Relaxed crystal structures

SrMoN2 (P63/mmc), relaxed in r2SCAN:
{"group": "P6_3/mmc", "cell": {"a": 3.082, "c": 11.988}, "sites": [["Sr", "2a", 0, 0, 0], ["Mo", "2d", "2/3", "1/3", 0.25], ["N", "4f", "1/3", "2/3", 0.1472]]}

Y2Mo3N6 (P63/mcm), relaxed in r2SCAN:
{"group": "P6_3/mcm", "cell": {"a": 5.152, "c": 11.291}, "sites": [["Y", "4d", "1/3", "2/3", 0], ["Mo", "6g", 0.3299, 0, 0.25], ["N", "12k", 0.6642, 0, 0.1389]]}

Y2Mo3N6 (P63/mcm), relaxed in r2SCANh:
{"group": "P6_3/mcm", "cell": {"a": 5.135, "c": 11.271}, "sites": [["Y", "4d", "1/3", "2/3", 0], ["Mo", "6g", 0.33, 0, 0.25], ["N", "12k", 0.6641, 0, 0.1391]]}

Li2MoN2 (P63/mmc), relaxed in r2SCANh:
{"group": "P6_3/mmc", "cell": {"a": 2.945, "c": 11.464}, "sites": [["Li", "4f", "1/3", "2/3", 0.9345], ["Mo", "2b", 0, 0, 0.25], ["N", "4f", "1/3", "2/3", 0.1381]]}
